Relaxed structures from a DFT study of gaseous VO2; name: vanadium dioxide

They can include metastable forms and fragments. An ion may have rearranged or come apart. Learned potentials proposed many of the starting structures.

The neutral form of VO2 (2 O and 1 V atoms, doublet), relaxed in ωB97X-D3(BJ):
3
pbc="F F F"
V 0.197 0.472 0.151
O -1.242 0.004 0.668
O 1.045 -0.477 -0.819

The cation of VO2 (2 O and 1 V atoms, charge +1, singlet), relaxed in ωB97X-D3(BJ):
3
pbc="F F F"
V 0.249 0.527 0.193
O -1.126 -0.033 0.566
O 0.877 -0.494 -0.759

The anion of VO2 (2 O and 1 V atoms, charge -1, triplet), relaxed in ωB97X-D3(BJ):
3
pbc="F F F"
V 0.201 0.46 0.15
O -1.292 0.042 0.682
O 1.091 -0.502 -0.833
